Relaxed structures: R-3c Al2O3(11-23) on R-3c CaCO3(10-14)

2 cells of Al2O3(11-23) on 2 of CaCO3(10-14), with [01-1-1] along [1-210]; the film is strained by +2.5% and −3.1% in the plane and +0.3% along its normal. The learned potential PET-MAD placed the film on the substrate, for up to three pairs of terminations. DFT then relaxed up to 6 Å on each side of the interface, with the rest of the substrate held and the rest of the film rigid, and the same atoms of each slab alone.

The interface (64 Al, 24 C, 24 Ca and 168 O atoms), relaxed in r2SCAN+rVV10:
280
Lattice="5.0064 0 0 0 16.0887 0 0 0 48" pbc="T T F"
O 4.182 1.812 7.23
O 0.812 5.827 7.236
O 4.182 9.857 7.23
O 0.812 13.871 7.236
O 1.251 2.42 7.809
O 3.743 6.442 7.809
O 1.251 10.464 7.809
O 3.743 14.487 7.809
C 4.97 2.534 7.905
C 0.024 6.555 7.905
C 4.97 10.579 7.905
C 0.024 14.6 7.905
Ca 2.519 0.426 7.984
Ca 2.481 4.445 7.985
Ca 2.519 8.471 7.984
Ca 2.481 12.489 7.985
O 4.492 3.443 8.708
O 0.503 7.471 8.702
O 4.492 11.488 8.708
O 0.503 15.515 8.702
O 3.112 0.83 10.18
O 1.89 4.855 10.179
O 3.112 8.874 10.18
O 1.89 12.899 10.179
C 2.493 1.647 10.958
O 1.21 1.677 10.966
Ca 4.998 3.685 10.955
C 2.508 5.67 10.959
O 3.791 5.7 10.968
Ca 0.004 7.705 10.954
O 1.21 9.722 10.966
C 2.493 9.692 10.958
Ca 4.998 11.729 10.955
C 2.508 13.714 10.959
O 3.791 13.744 10.968
Ca 0.004 15.749 10.954
O 3.162 2.425 11.73
O 1.838 6.445 11.732
O 3.162 10.469 11.73
O 1.838 14.49 11.732
O 0.645 3.927 13.203
O 4.361 7.949 13.203
O 0.645 11.971 13.203
O 4.361 15.993 13.203
C 0 0.708 13.98
O 1.291 0.708 13.98
Ca 2.503 2.719 13.98
C 0 4.73 13.98
O 3.716 4.73 13.98
Ca 2.503 6.741 13.98
C 0 8.752 13.98
O 1.291 8.752 13.98
Ca 2.503 10.764 13.98
C 0 12.775 13.98
O 3.716 12.775 13.98
Ca 2.503 14.786 13.98
O 4.361 1.512 14.758
O 0.645 5.534 14.758
O 4.361 9.556 14.758
O 0.645 13.578 14.758
O 1.858 3.021 16.218
O 3.149 7.043 16.218
O 1.858 11.065 16.218
O 3.149 15.087 16.218
Ca 0 1.813 16.995
C 2.503 3.824 16.995
O 3.794 3.824 16.995
Ca 0 5.835 16.995
O 1.212 7.846 16.995
C 2.503 7.846 16.995
Ca 0 9.857 16.995
C 2.503 11.868 16.995
O 3.794 11.868 16.995
Ca 0 13.879 16.995
O 1.212 15.89 16.995
C 2.503 15.89 16.995
O 3.149 0.605 17.773
O 1.858 4.627 17.773
O 3.149 8.649 17.773
O 1.858 12.672 17.773
O 0.662 1.823 19.219
O 4.407 6.178 19.194
O 4.251 14.079 19.246
O 1.046 10.57 19.554
O 3.853 10.84 19.633
C 0.074 2.763 19.877
O 3.801 2.823 19.875
Ca 2.627 4.925 19.941
O 1.361 6.92 19.934
Ca 2.54 0.722 19.994
C 0.071 6.964 19.975
Ca 2.413 12.685 20.037
O 1.233 14.754 20.019
Ca 2.586 8.891 20.1
C 0.004 11.102 20.095
C 4.952 14.787 20.058
O 0.782 3.618 20.523
O 4.47 7.773 20.75
O 4.353 15.547 20.912
O 0.159 11.953 21.066
O 4.052 5.024 21.941
O 2.242 1.961 22.068
O 2.802 10.598 22.144
O 1.988 5.566 22.528
O 1.549 8.817 22.495
O 2.788 13.634 22.605
O 4.37 1.701 22.718
C 1.839 10.016 22.707
C 3.218 2.233 22.785
Ca 0.761 3.615 22.809
C 3.252 5.546 22.752
O 1.821 15.598 22.964
C 1.824 14.342 23.053
Ca 4.276 15.574 23.22
Ca 4.202 12.011 23.294
O 1.08 10.716 23.572
O 3.064 3.173 23.724
O 0.808 13.756 23.665
O 3.729 6.087 23.84
Ca 0.9 7.116 23.885
Al 3.82 2.802 25.299
Al 1.463 10.741 25.291
O 0.54 2.463 25.407
O 3.177 10.477 25.447
O 4.842 15.707 25.506
O 1.543 5.295 25.615
O 2.347 7.72 25.603
O 4.087 13.214 25.58
Al 0.765 14.049 25.631
Al 3.263 6.077 25.678
O 2.175 15.168 25.815
O 4.708 7.193 25.899
Al 1.252 0.712 25.958
O 2.894 1.566 25.997
Al 3.771 8.799 26.042
O 0.444 9.619 26.047
O 1.517 12.372 26.002
O 3.989 4.4 26.057
Al 0.778 3.979 26.628
Al 3.301 12.016 26.677
Al 3.622 14.788 26.772
Al 1.122 6.731 26.91
O 2.842 6.175 27.608
O 0.325 14.198 27.56
O 1.257 0.88 27.787
Al 3.056 1.694 27.81
O 2.06 3.369 27.76
O 3.778 8.938 27.839
Al 0.578 9.766 27.846
O 4.585 11.409 27.797
O 2.811 13.374 27.948
O 4.509 2.862 27.979
Al 3.531 4.507 28.019
O 0.313 5.337 27.978
O 2.034 10.91 27.986
Al 1.035 12.557 28.011
O 3.749 0.029 28.135
O 1.249 8.091 28.185
Al 2.975 7.582 28.814
Al 0.46 15.61 28.772
Al 0.871 2.329 29.055
Al 3.389 10.38 29.077
O 2.631 1.832 29.685
O 0.139 9.88 29.708
Al 0.394 5.433 29.831
Al 2.897 13.483 29.812
O 1.856 15.097 29.843
O 3.594 4.603 29.855
O 4.363 7.052 29.863
O 1.096 12.648 29.851
Al 3.299 0.161 30.104
O 0.099 0.987 30.093
O 1.826 6.579 30.098
Al 0.796 8.205 30.104
O 2.602 9.031 30.093
O 4.33 14.623 30.098
O 1.049 3.756 30.264
O 3.553 11.801 30.264
Al 2.79 3.262 30.883
Al 0.287 11.306 30.883
Al 3.21 6.038 31.157
Al 0.707 14.082 31.157
O 4.95 5.544 31.776
O 2.446 13.588 31.776
O 3.398 0.269 31.946
Al 0.197 1.095 31.935
O 4.173 2.722 31.942
O 0.895 8.313 31.946
Al 2.7 9.139 31.935
O 1.67 10.766 31.942
O 1.641 2.245 32.185
Al 0.61 3.872 32.191
O 2.416 4.698 32.181
O 4.144 10.29 32.185
Al 3.114 11.916 32.191
O 4.919 12.742 32.181
O 3.367 7.467 32.351
O 0.864 15.511 32.351
Al 0.101 6.973 32.97
Al 2.604 15.017 32.97
Al 3.024 1.705 33.244
Al 0.521 9.749 33.244
O 4.764 1.21 33.863
O 2.261 9.254 33.863
O 0.709 3.979 34.033
Al 2.514 4.805 34.023
O 1.484 6.433 34.029
O 3.212 12.024 34.033
Al 0.011 12.85 34.023
O 3.987 14.477 34.029
O 2.23 0.364 34.268
O 3.958 5.956 34.272
Al 2.928 7.582 34.278
O 4.734 8.408 34.268
O 1.455 14.001 34.272
Al 0.424 15.627 34.278
O 3.181 3.134 34.438
O 0.678 11.178 34.438
Al 4.922 2.639 35.057
Al 2.419 10.683 35.057
Al 0.335 5.415 35.331
Al 2.838 13.46 35.331
O 2.075 4.921 35.95
O 4.578 12.965 35.95
Al 2.328 0.472 36.11
O 1.298 2.099 36.116
O 3.027 7.69 36.121
Al 4.831 8.516 36.11
O 3.801 10.143 36.116
O 0.523 15.735 36.121
O 3.772 1.623 36.359
Al 2.742 3.249 36.365
O 4.548 4.075 36.355
O 1.269 9.667 36.359
Al 0.239 11.293 36.365
O 2.045 12.119 36.355
O 0.491 6.839 36.515
O 2.994 14.884 36.515
Al 2.26 6.34 37.162
Al 4.763 14.385 37.162
Al 0.161 1.102 37.42
Al 2.664 9.147 37.42
O 1.885 0.595 38.058
O 4.388 8.639 38.058
O 2.826 3.368 38.249
Al 4.58 4.167 38.159
O 0.323 11.412 38.249
Al 2.077 12.211 38.159
O 3.636 5.827 38.278
O 1.133 13.872 38.278
O 1.043 5.305 38.441
Al 0.091 6.989 38.371
O 1.849 7.78 38.4
O 3.546 13.35 38.441
Al 2.594 15.033 38.371
O 4.353 15.825 38.4
O 0.257 2.525 38.567
O 2.76 10.569 38.567
Al 2.014 1.861 39.481
Al 4.517 9.906 39.481
Al 2.259 4.623 39.595
Al 4.762 12.668 39.595
O 0.222 7.092 40.219
Al 1.874 7.95 40.24
O 2.725 15.136 40.219
Al 4.377 15.994 40.24
O 4.076 4.254 40.309
O 1.573 12.298 40.309
O 3.461 1.507 40.421
Al 4.876 2.571 40.402
O 0.958 9.551 40.421
Al 2.373 10.615 40.402
O 0.777 0.966 40.559
O 1.484 3.381 40.556
O 3.28 9.01 40.559
O 3.987 11.426 40.556
Al 4.144 5.933 40.713
Al 1.641 13.977 40.713
O 2.479 6.245 40.762
O 4.983 14.29 40.762

The strained slab of R-3c Al2O3(11-23) alone (64 Al and 96 O atoms), relaxed in r2SCAN+rVV10:
160
Lattice="5.0064 0 0 0 16.0887 0 0 0 28.8" pbc="T T F"
O 0.662 2.44 6.747
O 3.166 10.484 6.747
Al 4.006 2.745 6.82
Al 1.503 10.789 6.82
O 1.659 5.303 6.949
O 2.363 7.719 6.945
O 4.162 13.347 6.949
O 4.866 15.763 6.945
Al 3.271 6.113 7.105
O 4.685 7.175 7.09
Al 0.767 14.157 7.104
O 2.182 15.219 7.09
O 4.071 4.427 7.206
O 1.568 12.472 7.206
Al 1.269 0.732 7.262
O 2.919 1.583 7.288
Al 3.773 8.777 7.262
O 0.416 9.627 7.288
Al 0.882 4.061 7.906
Al 3.386 12.105 7.906
Al 1.129 6.82 8.021
Al 3.632 14.864 8.021
O 2.883 6.159 8.942
O 0.38 14.204 8.942
O 1.284 0.901 9.104
Al 3.041 1.69 9.134
O 2.092 3.379 9.066
O 3.787 8.945 9.104
Al 0.537 9.735 9.134
O 4.596 11.423 9.066
O 4.506 2.854 9.218
O 2.002 10.899 9.218
O 0.314 5.317 9.25
O 2.818 13.361 9.25
O 3.752 0.041 9.449
Al 3.561 4.513 9.352
O 1.249 8.085 9.449
Al 1.058 12.558 9.352
Al 2.976 7.584 10.089
Al 0.473 15.628 10.089
Al 0.873 2.345 10.344
Al 3.376 10.389 10.344
O 2.642 1.843 10.99
O 0.139 9.887 10.99
Al 0.411 5.45 11.108
Al 2.914 13.494 11.108
O 3.614 4.596 11.163
O 4.369 7.059 11.152
O 1.111 12.64 11.163
O 1.866 15.103 11.152
Al 3.306 0.167 11.398
O 0.105 0.992 11.387
O 1.833 6.585 11.391
Al 0.803 8.211 11.398
O 2.609 9.037 11.387
O 4.336 14.629 11.391
O 1.056 3.762 11.558
O 3.559 11.806 11.558
Al 2.797 3.268 12.177
Al 0.294 11.312 12.177
Al 3.216 6.044 12.45
Al 0.713 14.088 12.45
O 4.956 5.549 13.07
O 2.453 13.594 13.07
O 3.405 0.274 13.24
Al 0.203 1.1 13.229
O 4.18 2.727 13.236
O 0.901 8.319 13.24
Al 2.706 9.145 13.229
O 1.677 10.772 13.236
O 1.647 2.251 13.478
Al 0.617 3.877 13.485
O 2.423 4.703 13.474
O 4.15 10.295 13.478
Al 3.12 11.922 13.485
O 4.926 12.748 13.474
O 3.373 7.473 13.645
O 0.87 15.517 13.645
Al 0.108 6.978 14.264
Al 2.611 15.023 14.264
Al 3.031 1.71 14.537
Al 0.527 9.755 14.537
O 4.77 1.216 15.157
O 2.267 9.26 15.157
O 0.716 3.985 15.327
Al 2.521 4.811 15.316
O 1.491 6.438 15.323
O 3.219 12.03 15.327
Al 0.017 12.855 15.316
O 3.994 14.483 15.323
O 2.237 0.37 15.561
O 3.964 5.962 15.566
Al 2.934 7.588 15.572
O 4.74 8.414 15.561
O 1.461 14.006 15.566
Al 0.431 15.633 15.572
O 3.187 3.139 15.732
O 0.684 11.184 15.732
Al 4.928 2.645 16.351
Al 2.425 10.689 16.351
Al 0.342 5.421 16.625
Al 2.845 13.466 16.625
O 2.081 4.926 17.244
O 4.585 12.971 17.244
Al 2.335 0.477 17.404
O 1.305 2.105 17.41
O 3.033 7.696 17.414
Al 4.838 8.522 17.404
O 3.808 10.149 17.41
O 0.53 15.74 17.414
O 4.554 4.08 17.648
O 2.051 12.125 17.648
O 3.779 1.628 17.653
Al 2.748 3.255 17.659
O 1.275 9.673 17.653
Al 0.245 11.299 17.659
O 0.497 6.845 17.808
O 3.001 14.889 17.808
Al 2.266 6.346 18.456
Al 4.77 14.39 18.456
Al 0.167 1.108 18.714
Al 2.67 9.152 18.714
O 1.891 0.601 19.352
O 4.395 8.645 19.352
O 2.833 3.373 19.543
Al 4.587 4.173 19.453
O 0.33 11.418 19.543
Al 2.084 12.217 19.453
O 3.643 5.833 19.572
O 1.14 13.877 19.572
O 1.049 5.311 19.734
Al 0.097 6.994 19.665
O 1.856 7.786 19.693
O 3.553 13.355 19.734
Al 2.6 15.039 19.665
O 4.359 15.83 19.693
O 0.263 2.53 19.861
O 2.766 10.575 19.861
Al 2.02 1.867 20.775
Al 4.523 9.912 20.775
Al 2.265 4.629 20.889
Al 4.768 12.674 20.889
O 0.229 7.097 21.513
Al 1.881 7.955 21.534
O 2.732 15.142 21.513
Al 4.384 16 21.534
O 4.083 4.259 21.603
O 1.579 12.304 21.603
O 3.468 1.512 21.715
Al 4.883 2.576 21.696
O 0.964 9.557 21.715
Al 2.379 10.621 21.696
O 1.49 3.387 21.85
O 3.993 11.431 21.85
O 0.783 0.971 21.853
O 3.287 9.016 21.853
Al 4.151 5.939 22.006
Al 1.648 13.983 22.006
O 2.486 6.251 22.055
O 4.989 14.295 22.055
